Relaxed point defects in Mg3Zn2O5 (R-3m)

Each is one defect in a periodic cell, named by the atoms that it adds and removes. Nearby atoms may have rearranged, and its site needn't be the most stable one. Unless it was free, the lattice is the bulk crystal's, which may come from another functional.

Zn in place of one O atom (Mg36O59Zn25, charge +1, atomic moments summing to 0.8 μB), loosely relaxed in r2SCAN:
120
Lattice="8.985 5.1875 0 0 10.375 0 0 3.4583 12.1823" pbc="T T T"
Mg 1.515 2.528 0.049
Mg 5.999 5.192 0.031
Mg 1.604 7.787 0.047
Mg 7.516 7.763 0.024
Mg 0.007 10.362 0.029
Mg 3.017 10.356 0.023
Mg 5.996 10.37 0.039
Mg 4.484 12.957 0.035
Mg 0.04 5.083 0.057
Mg 3.054 5.153 0.113
Mg 4.558 7.793 0.052
O 0.015 8.603 1.129
O 7.528 11.245 1.131
O 0.015 3.419 1.209
O 3.013 3.431 1.225
O 1.511 6.041 1.162
O 4.525 6.044 1.226
O 7.505 6.037 1.203
O 3.029 8.65 1.206
O 6.024 8.651 1.2
O 1.506 11.204 1.201
O 4.506 11.231 1.208
O 5.991 13.833 1.191
Zn 0 6.925 2.426
Zn 0 1.719 2.471
Zn 1.501 4.311 2.472
Zn 4.504 4.314 2.48
Zn 3.003 6.924 2.469
Zn 5.998 6.917 2.467
Zn 1.499 9.513 2.463
Zn 4.495 9.52 2.467
Zn 7.489 9.515 2.457
Zn 2.998 12.093 2.473
Zn 5.993 12.113 2.454
Zn 7.49 14.7 2.455
O 1.49 2.595 3.712
O 2.981 5.196 3.698
O 5.983 5.19 3.711
O 1.488 7.794 3.694
O 4.483 7.795 3.703
O 7.479 7.788 3.704
O 2.987 10.383 3.718
O 5.991 10.392 3.691
O 8.98 10.388 3.687
O 4.486 12.973 3.715
O 7.484 12.978 3.69
O 8.979 15.559 3.706
Mg 2.982 3.467 4.882
Mg 1.487 6.069 4.876
Mg 4.476 6.063 4.874
Mg 7.472 6.061 4.883
Mg 2.985 8.658 4.894
Mg 5.978 8.662 4.87
Mg 8.973 8.659 4.878
Mg 1.486 11.248 4.896
Mg 4.483 11.248 4.886
Mg 7.479 11.254 4.871
Mg 5.977 13.839 4.884
Mg 8.974 13.841 4.889
O 1.482 4.346 6.077
O 4.465 4.332 6.078
O 2.98 6.924 6.078
O 5.96 6.938 6.07
O 8.965 6.937 6.077
O 1.478 9.524 6.103
O 4.487 9.527 6.079
O 7.472 9.537 6.07
O 2.979 12.115 6.101
O 5.973 12.111 6.083
O 8.972 12.118 6.09
O 7.462 14.706 6.08
Mg 7.459 7.814 7.247
Mg 2.974 5.201 7.271
Mg 1.48 7.805 7.298
Mg 4.495 7.786 7.272
Mg 2.968 10.384 7.298
Mg 5.973 10.391 7.271
Mg 8.967 10.412 7.278
Mg 1.475 13.001 7.27
Mg 4.456 12.971 7.283
Mg 7.457 12.98 7.277
Mg 5.954 15.578 7.254
Mg 8.948 15.584 7.293
O 3.056 8.616 8.406
O 8.959 8.728 8.433
O 5.911 13.818 8.436
O 7.419 16.484 8.41
O 4.479 6.036 8.475
O 1.491 6.083 8.487
O 6.003 8.67 8.473
O 4.463 11.232 8.49
O 1.424 11.319 8.472
O 7.457 11.273 8.478
O 2.954 13.847 8.48
O 8.9 13.857 8.477
Zn 1.5 4.371 9.738
Zn 5.999 6.905 9.722
Zn 0.007 6.972 9.733
Zn 7.488 9.612 9.738
Zn 2.945 12.057 9.736
Zn 5.944 12.062 9.744
Zn 7.121 14.594 9.736
Zn 4.393 14.65 9.743
Zn 8.902 17.626 9.703
Zn 3.061 6.778 9.756
Zn 4.655 9.514 9.757
Zn 2.081 9.188 9.919
Zn 0.19 10.222 10.11
O 2.996 5.139 11.033
O 0.016 5.165 11.001
O 4.49 7.779 10.999
O 7.456 7.825 11.012
O 6.039 10.385 11.034
O 1.505 12.951 11.003
O 4.516 12.964 11.002
O 7.498 12.955 11.01
O 5.91 15.566 11.027
O 1.571 7.627 11.079
O 3.177 10.385 11.085
Mg 7.437 16.45 12.181

Zn in place of one O atom (Mg36O59Zn25, charge -1, atomic moments summing to 2.1 μB), relaxed in r2SCAN:
120
Lattice="8.985 5.1875 0 0 10.375 0 0 3.4583 12.1823" pbc="T T T"
Mg 1.498 2.552 0.016
Mg 4.454 2.616 0.017
Mg 5.954 5.211 0.016
Mg 7.487 7.739 0.016
Mg 4.53 7.802 0.017
Mg 3.03 10.398 0.016
Mg 0 5.055 0.096
Mg 1.613 7.849 0.097
Mg 7.371 13.037 0.099
O -0.001 3.408 1.222
O 2.99 3.458 1.21
O 1.53 6.033 1.244
O 4.494 6.061 1.21
O 7.482 6.053 1.211
O 5.994 8.645 1.211
O 0 8.687 1.244
O 3.037 8.673 1.222
O 1.503 11.241 1.211
O 4.49 11.248 1.21
O 7.453 11.22 1.245
O 5.947 13.861 1.223
Zn 0.001 6.922 2.427
Zn 0.001 1.717 2.465
Zn 1.51 4.31 2.467
Zn 4.484 4.338 2.454
Zn 3.008 6.912 2.466
Zn 5.991 6.923 2.458
Zn 1.499 9.534 2.468
Zn 4.501 9.525 2.455
Zn 7.476 9.497 2.468
Zn 2.995 12.11 2.458
Zn 5.978 12.1 2.467
Zn 7.487 14.722 2.468
O 1.504 2.596 3.711
O 0.002 5.174 3.695
O 3.004 5.182 3.722
O 5.991 5.193 3.709
O 1.501 7.78 3.699
O 4.486 7.784 3.703
O 7.484 7.784 3.711
O 0.002 10.385 3.72
O 2.996 10.38 3.709
O 5.983 10.37 3.723
O 4.502 12.973 3.704
O 7.488 12.967 3.699
Mg 0.001 3.458 4.88
Mg 3.007 3.459 4.879
Mg 1.494 6.045 4.869
Mg 4.49 6.057 4.879
Mg 7.492 6.052 4.897
Mg 0.002 8.648 4.885
Mg 2.995 8.645 4.877
Mg 5.981 8.646 4.88
Mg 1.495 11.239 4.896
Mg 4.497 11.245 4.879
Mg 7.494 11.232 4.869
Mg 5.993 13.834 4.877
O 0.002 6.883 6.04
O 5.963 6.932 6.046
O 3.026 12.12 6.046
O 0.001 1.747 6.062
O 1.504 4.325 6.076
O 4.492 4.324 6.079
O 2.995 6.911 6.076
O 1.513 9.501 6.06
O 4.496 9.512 6.078
O 7.484 9.512 6.076
O 5.993 12.098 6.075
O 7.475 14.688 6.06
Mg 0.001 5.202 7.294
Mg 2.995 5.186 7.295
Mg 1.504 7.754 7.253
Mg 4.508 7.772 7.299
Mg 7.469 7.797 7.257
Mg 3.022 10.381 7.256
Mg 5.993 10.374 7.295
Mg 7.484 12.941 7.252
Mg 1.519 12.985 7.256
Mg 4.481 12.96 7.298
Mg 5.967 15.569 7.258
Mg 0.001 10.373 7.358
O 0.001 8.527 8.319
O 1.6 11.295 8.318
O 7.389 16.483 8.318
O 0.001 3.494 8.436
O 3.028 8.626 8.437
O 5.959 13.813 8.437
O 1.508 6.038 8.468
O 4.476 6.046 8.47
O 5.988 8.66 8.47
O 4.511 11.234 8.47
O 7.478 11.226 8.469
O 3 13.847 8.47
Zn 1.672 9.405 9.631
Zn 0.005 12.309 9.635
Zn 7.318 14.581 9.635
Zn 6.066 6.865 9.74
Zn 0.002 6.989 9.736
Zn 2.928 12.055 9.739
Zn 1.514 4.364 9.754
Zn 3.026 6.879 9.756
Zn 4.544 9.5 9.759
Zn 7.474 9.549 9.755
Zn 5.961 12.063 9.755
Zn 4.444 14.69 9.758
Zn 8.983 15.565 10.762
O 0 5.171 11.005
O 2.993 5.187 11.029
O 1.539 7.665 11.039
O 4.478 7.789 11.006
O 7.408 7.877 11.042
O 3.119 10.396 11.04
O 5.992 10.376 11.029
O 7.444 12.85 11.039
O 4.506 12.976 11.006
O 1.577 13.066 11.04
O 5.865 15.583 11.042
Mg 2.981 8.655 12.176
Mg 0 13.821 12.179
Mg 6.001 13.842 12.177

Zn in place of one O atom (Mg36O59Zn25, charge -3, atomic moments summing to 0.6 μB), loosely relaxed in r2SCAN:
120
Lattice="8.985 5.1875 0 0 10.375 0 0 3.4583 12.1823" pbc="T T T"
Mg 1.486 2.516 0.03
Mg 4.426 2.648 0.029
Mg 5.912 5.223 0.029
Mg 7.495 7.699 0.032
Mg 4.553 7.834 0.029
Mg 1.608 7.86 0.002
Mg 3.072 10.413 0.031
Mg 7.372 13.042 0.004
O 2.989 3.46 1.239
O 1.526 6.037 1.234
O 4.489 6.064 1.24
O 7.48 6.054 1.245
O 5.991 8.644 1.244
O 8.983 8.601 1.231
O 0 8.693 1.244
O 3.03 8.676 1.233
O 1.503 11.244 1.246
O 7.452 11.221 1.241
O 4.491 11.253 1.243
O 5.952 13.863 1.233
Zn 1.503 4.319 2.443
Zn 0.001 6.923 2.378
Zn 2.998 6.924 2.445
Zn 7.483 9.504 2.448
Zn 5.987 12.113 2.448
Zn 0.001 1.715 2.475
Zn 4.48 4.341 2.458
Zn 5.99 6.919 2.472
Zn 1.498 9.525 2.46
Zn 4.504 9.527 2.46
Zn 2.995 12.109 2.471
Zn 7.487 14.713 2.461
O 1.508 2.598 3.717
O 0.002 5.168 3.689
O 3.002 5.183 3.728
O 5.987 5.192 3.719
O 1.5 7.774 3.694
O 4.481 7.787 3.709
O 7.483 7.785 3.718
O 0.002 10.383 3.729
O 3.003 10.379 3.716
O 5.988 10.372 3.729
O 4.51 12.976 3.71
O 7.49 12.963 3.696
Mg 0.003 3.459 4.877
Mg 3.01 3.46 4.88
Mg 1.492 6.04 4.86
Mg 7.493 6.048 4.911
Mg 4.485 6.058 4.881
Mg 0.004 8.644 4.89
Mg 2.997 8.642 4.874
Mg 5.981 8.648 4.88
Mg 1.498 11.235 4.91
Mg 4.506 11.246 4.879
Mg 7.499 11.229 4.862
Mg 5.994 13.831 4.878
O 0.003 1.76 6.04
O 0.004 6.861 6.01
O 5.948 6.939 6.023
O 1.528 9.488 6.031
O 3.046 12.127 6.021
O 7.465 14.677 6.037
O 1.507 4.325 6.071
O 4.489 4.322 6.077
O 2.997 6.904 6.068
O 4.504 9.51 6.073
O 7.485 9.513 6.071
O 5.996 12.093 6.07
Mg 1.522 7.746 7.243
Mg 0.004 5.216 7.308
Mg 2.996 5.182 7.308
Mg 4.524 7.761 7.315
Mg 7.478 7.808 7.256
Mg 3.036 10.364 7.25
Mg 5.996 10.372 7.308
Mg 4.469 12.947 7.317
Mg 7.474 12.938 7.25
Mg 1.513 12.993 7.256
Mg 5.96 15.553 7.259
Mg 0.001 10.371 7.412
O 0.012 8.486 8.214
O 1.635 11.302 8.213
O 7.362 16.498 8.222
O 0.004 3.507 8.422
O 3.041 8.614 8.42
O 5.95 13.801 8.424
O 1.516 6.031 8.462
O 4.474 6.041 8.466
O 5.989 8.663 8.467
O 4.519 11.228 8.463
O 7.478 11.223 8.465
O 3 13.845 8.468
Zn 6.167 6.81 9.741
Zn 1.677 9.389 9.656
Zn 2.808 11.996 9.742
Zn 8.982 12.289 9.738
Zn 7.295 14.565 9.685
Zn 8.981 17.53 9.692
Zn 1.511 4.378 9.777
Zn 3.037 6.876 9.774
Zn 4.545 9.498 9.773
Zn 7.473 9.564 9.776
Zn 5.941 12.059 9.778
Zn 4.437 14.683 9.776
Zn 0.001 10.381 10.669
O 4.444 7.812 11.028
O 8.984 10.322 11.032
O 4.54 13.001 11.034
O 2.995 5.192 11.05
O 1.554 7.564 11.076
O 7.33 7.948 11.084
O 3.21 10.437 11.08
O 5.987 10.375 11.051
O 7.418 12.743 11.085
O 1.657 13.145 11.088
O 5.771 15.623 11.084
Mg 2.948 8.675 12.149
Mg 8.978 13.701 12.178
Mg 0 13.795 12.168
Mg 6.027 13.859 12.161

One O vacancy (Mg75O124Zn50, charge +2), relaxed in r2SCAN:
249
Lattice="-7.4875 -4.3229 12.1823 0 8.6458 12.1823 -7.4875 4.3229 -12.1823" pbc="T T T"
Zn -8.986 3.458 -9.741
Zn -5.99 3.458 -9.741
Zn -7.488 6.052 -9.741
O -7.487 4.322 -8.479
Mg -7.488 2.596 -7.302
Mg -8.982 5.185 -7.302
Mg -5.993 5.185 -7.302
O -8.985 3.457 -6.075
O -5.991 3.457 -6.075
O -7.488 6.051 -6.075
Mg -7.488 4.322 -4.885
O -10.501 2.582 -3.721
O -4.475 2.582 -3.721
O -7.488 7.801 -3.72
O -7.488 2.635 -3.641
O -8.949 5.165 -3.64
O -6.028 5.165 -3.639
Zn -9.099 3.39 -2.525
Zn -5.877 3.39 -2.525
Zn -7.488 6.182 -2.524
O -11.96 1.739 -1.191
O -3.015 1.739 -1.191
O -8.942 1.795 -1.185
O -6.033 1.795 -1.185
O -10.403 4.325 -1.184
O -4.573 4.325 -1.185
O -8.948 6.844 -1.184
O -6.027 6.845 -1.184
O -7.488 9.487 -1.19
Mg -11.98 0.001 0.003
Mg -2.996 0.001 0.003
Mg 0 -0.001 0
Mg -13.476 2.591 0.003
Mg -10.473 2.598 0.002
Mg -4.503 2.598 0.001
Mg -1.5 2.591 0.003
Mg -7.488 7.769 0.002
Mg -8.983 10.373 0.004
Mg -5.992 10.373 0.004
Mg -7.488 2.443 0.119
Mg -9.115 5.261 0.12
Mg -5.86 5.261 0.12
O -8.94 3.483 1.115
O -6.037 3.484 1.114
O -7.488 5.998 1.115
O -7.488 0.815 1.213
O -13.473 0.866 1.179
O -10.465 0.876 1.178
O -4.511 0.876 1.177
O -1.503 0.866 1.179
O -11.961 3.466 1.178
O -3.016 3.467 1.177
O -10.525 6.075 1.213
O -4.452 6.075 1.213
O -8.984 8.623 1.178
O -5.992 8.623 1.178
O -7.488 11.233 1.179
Zn -11.989 1.723 2.441
Zn -2.987 1.723 2.441
Zn -7.488 4.322 2.446
Zn -7.488 9.52 2.441
Zn -9.001 1.703 2.476
Zn -5.974 1.703 2.475
Zn -10.513 4.32 2.476
Zn -4.462 4.321 2.476
Zn -8.999 6.942 2.476
Zn -5.976 6.942 2.476
O -11.98 0.002 3.702
O -8.988 -0.004 3.707
O -5.987 -0.004 3.707
O -2.994 0.002 3.702
O -13.476 2.591 3.702
O -10.477 2.596 3.695
O -7.487 2.589 3.685
O -4.497 2.596 3.695
O -1.499 2.591 3.702
O -11.984 5.186 3.708
O -8.988 5.188 3.685
O -5.987 5.188 3.685
O -2.99 5.186 3.708
O -10.484 7.784 3.708
O -7.487 7.774 3.695
O -4.491 7.784 3.708
O -8.983 10.373 3.702
O -5.992 10.373 3.702
Mg -8.987 -1.733 4.884
Mg -5.988 -1.733 4.884
Mg -10.483 0.858 4.885
Mg -7.488 0.857 4.89
Mg -4.493 0.858 4.885
Mg -11.985 3.46 4.886
Mg -8.984 3.457 4.89
Mg -5.991 3.457 4.89
Mg -2.99 3.46 4.886
Mg 0 3.462 4.878
Mg -7.488 6.05 4.89
Mg -13.481 6.051 4.884
Mg -10.488 6.054 4.89
Mg -4.487 6.054 4.89
Mg -1.494 6.05 4.884
Mg -11.982 8.648 4.884
Mg -8.99 8.647 4.886
Mg -5.986 8.647 4.886
Mg -2.994 8.648 4.884
Mg -4.489 11.236 4.878
O -10.484 -0.865 6.092
O -7.488 -0.868 6.089
O -4.492 -0.865 6.091
O -11.987 1.724 6.103
O -8.989 1.727 6.092
O -5.987 1.727 6.092
O -2.989 1.724 6.103
O -13.478 4.32 6.092
O -10.485 4.319 6.093
O -7.488 4.322 6.089
O -4.491 4.319 6.093
O -1.498 4.32 6.092
O -11.983 6.917 6.09
O -8.984 6.918 6.093
O -5.991 6.918 6.093
O -2.993 6.917 6.09
O -10.482 9.51 6.092
O -7.488 9.517 6.103
O -4.494 9.51 6.092
Mg -11.965 -0.002 7.282
Mg -8.98 -0.005 7.295
Mg -5.996 -0.005 7.295
Mg -3.011 -0.002 7.282
Mg -13.471 2.607 7.282
Mg -10.481 2.594 7.303
Mg -7.488 2.59 7.3
Mg -4.495 2.594 7.303
Mg -1.505 2.607 7.282
Mg -11.981 5.193 7.296
Mg -8.988 5.187 7.301
Mg -5.989 5.187 7.301
Mg -2.995 5.193 7.296
Mg -10.489 7.777 7.295
Mg -7.488 7.777 7.303
Mg -4.487 7.777 7.295
Mg -8.994 10.36 7.282
Mg -5.982 10.36 7.282
O -8.984 -1.733 8.479
O -5.993 -1.733 8.479
O -10.495 0.853 8.489
O -7.488 0.859 8.486
O -4.482 0.853 8.489
O -11.995 3.452 8.49
O -8.989 3.455 8.485
O -5.988 3.455 8.485
O -2.981 3.452 8.49
O -13.481 6.055 8.479
O -10.487 6.053 8.486
O -7.488 6.054 8.485
O -4.49 6.053 8.487
O -1.496 6.055 8.479
O -11.985 8.645 8.479
O -2.991 8.645 8.479
O -8.989 8.659 8.489
O -5.988 8.659 8.489
Zn -10.444 -0.873 9.733
Zn -7.488 -0.874 9.737
Zn -4.533 -0.873 9.733
Zn -11.966 1.736 9.745
Zn -8.978 1.73 9.741
Zn -5.999 1.73 9.741
Zn -3.011 1.735 9.745
Zn -10.476 4.326 9.741
Zn -7.488 4.319 9.746
Zn -4.5 4.326 9.741
Zn -13.464 4.36 9.734
Zn -1.511 4.36 9.733
Zn -11.987 6.919 9.737
Zn -8.986 6.905 9.741
Zn -5.99 6.905 9.741
Zn -2.988 6.919 9.737
Zn -10.509 9.477 9.732
Zn -7.488 9.49 9.744
Zn -4.466 9.478 9.732
O -7.488 -2.592 10.999
O -8.998 -0.002 11.002
O -5.977 -0.002 11.002
O -10.493 2.587 11.007
O -7.488 2.589 11
O -4.483 2.587 11.007
O -11.988 5.176 11.002
O -8.988 5.188 11
O -5.987 5.187 11
O -2.987 5.176 11.002
O -13.475 7.779 10.999
O -10.477 7.792 11.002
O -7.488 7.791 11.006
O -4.498 7.792 11.002
O -1.5 7.779 11
Mg -10.455 0.872 12.194
Mg -7.488 0.865 12.188
Mg -4.521 0.872 12.195
Mg -11.959 3.477 12.194
Mg -8.981 3.46 12.189
Mg -5.995 3.46 12.189
Mg -3.016 3.477 12.194
Mg -10.481 6.05 12.188
Mg -7.488 6.045 12.188
Mg -4.494 6.05 12.188
Mg -8.992 8.616 12.194
Mg -5.984 8.616 12.194
O -7.488 -0.867 13.362
O -8.979 1.728 13.367
O -5.997 1.728 13.366
O -10.48 4.328 13.366
O -7.488 4.322 13.366
O -4.496 4.328 13.366
O -11.981 6.916 13.362
O -8.989 6.91 13.366
O -5.987 6.91 13.366
O -2.995 6.916 13.362
Zn -8.977 0.002 14.629
Zn -5.998 0.002 14.629
Zn -10.461 2.606 14.641
Zn -7.488 2.595 14.627
Zn -4.514 2.605 14.641
Zn -11.974 5.192 14.629
Zn -8.983 5.186 14.627
Zn -5.992 5.186 14.627
Zn -3.002 5.192 14.629
Zn -10.484 7.772 14.629
Zn -7.488 7.755 14.641
Zn -4.491 7.772 14.629
O -7.487 0.863 15.883
O -8.985 3.457 15.887
O -5.989 3.457 15.887
O -10.483 6.051 15.883
O -7.487 6.052 15.886
O -4.492 6.051 15.883
Mg -7.488 4.322 17.062
Mg -2.999 6.914 17.06
O -7.488 2.596 18.271
O -8.983 5.185 18.271
O -5.993 5.185 18.271
Mg -7.488 0.878 19.469
Mg -8.983 3.459 19.476
Mg -5.993 3.459 19.476
Mg -10.47 6.044 19.468
Mg -7.488 6.049 19.476
Mg -4.506 6.044 19.468
O -7.488 4.322 20.661
Zn -7.488 2.603 21.919
Zn -8.977 5.181 21.919
Zn -5.999 5.181 21.919

One Zn vacancy (Mg75O125Zn49, charge -2), relaxed in r2SCAN:
249
Lattice="-7.4875 -4.3229 12.1823 0 8.6458 12.1823 -7.4875 4.3229 -12.1823" pbc="T T T"
Mg -7.487 4.324 -12.175
Zn -5.986 3.458 -9.738
O -7.487 4.324 -8.477
Mg -7.487 2.591 -7.303
Mg -4.492 2.595 -7.306
O -8.985 3.46 -6.09
O -5.99 3.46 -6.09
O -7.487 6.053 -6.09
Mg -7.488 4.324 -4.879
O -10.484 2.594 -3.706
O -7.488 2.598 -3.705
O -4.492 2.594 -3.706
O -8.983 5.187 -3.705
O -5.993 5.187 -3.705
O -7.488 7.784 -3.706
Zn -10.477 0.866 -2.44
Zn -7.487 0.873 -2.429
Zn -4.498 0.866 -2.44
Zn -1.5 0.867 -2.439
Zn -8.983 3.46 -2.424
Zn -5.992 3.46 -2.424
Zn -2.999 3.463 -2.44
Zn -10.476 6.049 -2.429
Zn -4.499 6.049 -2.429
Zn -7.487 6.05 -2.424
Zn -5.988 8.641 -2.44
O -11.987 1.726 -1.186
O -8.986 1.72 -1.201
O -5.988 1.72 -1.201
O -2.988 1.726 -1.186
O -10.492 4.328 -1.201
O -7.487 4.324 -1.181
O -4.483 4.328 -1.201
O -8.993 6.924 -1.201
O -5.981 6.924 -1.201
O -7.487 9.52 -1.186
Mg -11.98 -0.001 0.007
Mg -8.985 0.015 0.011
Mg -5.99 0.015 0.011
Mg -2.995 -0.001 0.007
Mg -10.495 2.588 -0.006
Mg -4.48 2.588 -0.006
Mg -1.495 2.596 0.007
Mg -11.968 5.182 0.011
Mg -3.007 5.182 0.011
Mg -10.471 7.776 0.011
Mg -7.487 7.797 -0.006
Mg -4.504 7.776 0.011
Mg -5.988 10.377 0.007
Mg -7.488 2.641 0.068
Mg -8.945 5.166 0.068
Mg -6.03 5.166 0.069
O -9.072 3.41 1.112
O -5.903 3.41 1.112
O -7.488 6.154 1.112
O -13.482 0.864 1.182
O -10.496 0.851 1.177
O -7.488 0.864 1.173
O -4.48 0.851 1.177
O -1.494 0.864 1.182
O -12 3.456 1.177
O -2.976 3.457 1.177
O -10.485 6.055 1.173
O -4.49 6.055 1.173
O -8.992 8.666 1.177
O -5.983 8.666 1.177
O -7.488 11.245 1.182
Zn -1.501 -0.865 2.444
Zn -10.471 -0.84 2.44
Zn -7.487 -0.829 2.448
Zn -4.504 -0.839 2.44
Zn -11.952 1.749 2.433
Zn -3.023 1.749 2.433
Zn 0 1.736 2.444
Zn -8.917 1.852 2.441
Zn -6.059 1.854 2.441
Zn -13.452 4.325 2.44
Zn -10.342 4.324 2.441
Zn -4.632 4.324 2.441
Zn -1.522 4.325 2.44
Zn -8.913 6.799 2.441
Zn -6.061 6.799 2.441
Zn -11.95 6.903 2.448
Zn -3.024 6.903 2.448
Zn -10.469 9.492 2.44
Zn -7.487 9.48 2.433
Zn -4.506 9.492 2.44
O -11.984 0.003 3.705
O -8.992 -0.018 3.703
O -5.982 -0.018 3.703
O -2.99 0.003 3.705
O -13.478 2.591 3.705
O -10.485 2.593 3.708
O -4.489 2.593 3.708
O -1.496 2.591 3.705
O -12 5.192 3.703
O -2.974 5.192 3.703
O -10.495 7.799 3.703
O -7.487 7.787 3.709
O -4.479 7.799 3.703
O -8.981 10.379 3.705
O -5.993 10.379 3.705
O -7.487 2.493 3.768
O -9.072 5.24 3.768
O -5.901 5.24 3.768
Mg -8.944 3.483 4.818
Mg -6.03 3.483 4.818
Mg -7.487 6.007 4.818
Mg -8.987 -1.728 4.875
Mg -5.988 -1.728 4.875
Mg -2.995 -1.728 4.877
Mg -13.474 0.868 4.879
Mg -10.469 0.872 4.873
Mg -7.487 0.85 4.887
Mg -4.505 0.872 4.873
Mg -1.501 0.868 4.88
Mg -11.968 3.468 4.873
Mg -3.006 3.468 4.873
Mg 0 3.46 4.876
Mg -10.496 6.061 4.887
Mg -4.479 6.061 4.887
Mg -1.496 6.052 4.875
Mg -8.986 8.633 4.873
Mg -5.988 8.633 4.873
Mg -2.996 8.649 4.875
O -10.484 -0.867 6.094
O -7.487 -0.871 6.097
O -4.491 -0.867 6.094
O -11.982 1.729 6.091
O -8.993 1.721 6.106
O -5.982 1.721 6.106
O -2.993 1.729 6.091
O -13.481 4.324 6.093
O -10.494 4.322 6.106
O -7.487 4.324 6.09
O -4.481 4.321 6.106
O -1.494 4.324 6.093
O -11.987 6.922 6.097
O -8.988 6.929 6.106
O -5.986 6.929 6.106
O -2.988 6.922 6.097
O -10.484 9.515 6.094
O -7.487 9.514 6.091
O -4.49 9.515 6.094
Mg -11.981 0.004 7.3
Mg -8.988 0.005 7.299
Mg -5.987 0.005 7.299
Mg -2.994 0.004 7.3
Mg -13.476 2.593 7.3
Mg -10.477 2.598 7.288
Mg -7.488 2.594 7.282
Mg -4.498 2.598 7.288
Mg -1.499 2.593 7.3
Mg -11.978 5.184 7.299
Mg -8.986 5.189 7.282
Mg -5.989 5.189 7.282
Mg -2.997 5.184 7.299
Mg -10.478 7.783 7.3
Mg -7.488 7.776 7.288
Mg -4.497 7.783 7.3
Mg -8.983 10.375 7.3
Mg -5.993 10.375 7.3
O -8.985 -1.728 8.481
O -5.991 -1.728 8.481
O -10.483 0.867 8.481
O -7.488 0.864 8.485
O -4.492 0.867 8.481
O -11.98 3.459 8.481
O -8.983 3.461 8.482
O -5.993 3.461 8.482
O -2.996 3.458 8.481
O -13.478 6.054 8.48
O -10.484 6.054 8.485
O -7.488 6.05 8.482
O -4.491 6.054 8.485
O -1.498 6.054 8.48
O -11.981 8.647 8.48
O -8.984 8.647 8.481
O -5.991 8.647 8.481
O -2.995 8.647 8.48
Zn -5.987 -3.456 9.743
Zn -7.488 -0.861 9.745
Zn -4.489 -0.86 9.742
Zn -8.989 1.731 9.744
Zn -5.986 1.731 9.743
Zn -10.483 4.319 9.744
Zn -7.487 4.323 9.739
Zn -4.491 4.319 9.744
Zn -1.499 4.318 9.742
Zn -11.977 6.916 9.745
Zn -8.982 6.92 9.744
Zn -5.993 6.92 9.744
Zn -2.998 6.916 9.745
Zn 0 6.914 9.743
O -7.487 -2.594 11
O -8.982 0.002 11
O -5.992 0.002 11
O -10.478 2.597 11.003
O -7.487 2.595 11.002
O -4.496 2.597 11.003
O -11.978 5.191 11
O -8.984 5.188 11.002
O -5.99 5.188 11.002
O -2.997 5.191 11
O -13.478 7.783 11
O -10.483 7.78 11
O -7.487 7.778 11.003
O -4.491 7.78 11
O -1.496 7.783 11
Mg -5.992 -1.727 12.189
Mg -7.487 0.867 12.189
Mg -8.987 3.458 12.188
Mg -5.988 3.458 12.188
Mg -10.482 6.053 12.19
Mg -7.487 6.056 12.188
Mg -4.493 6.053 12.19
Mg -1.5 6.055 12.189
O -7.488 -0.863 13.365
O -8.984 1.734 13.361
O -5.991 1.734 13.361
O -10.479 4.323 13.361
O -7.488 4.324 13.364
O -4.496 4.323 13.361
O -11.98 6.918 13.365
O -8.982 6.916 13.361
O -5.993 6.916 13.361
O -2.996 6.918 13.365
Zn -7.487 2.59 14.623
Zn -8.991 5.193 14.623
Zn -5.984 5.193 14.623
O -7.487 0.865 15.884
O -8.98 3.462 15.884
O -5.994 3.462 15.884
O -7.487 6.049 15.884
O -10.483 6.054 15.884
O -4.491 6.054 15.884
Mg -5.991 1.729 17.057
Mg -7.487 4.324 17.059
Mg -4.491 4.326 17.057
O -7.487 2.595 18.274
O -8.985 5.189 18.274
O -5.989 5.189 18.274
Mg -7.488 0.863 19.481
Mg -8.986 3.459 19.479
Mg -5.989 3.459 19.479
Mg -10.484 6.054 19.481
Mg -7.488 6.054 19.479
Mg -4.491 6.054 19.481
O -7.488 4.324 20.663
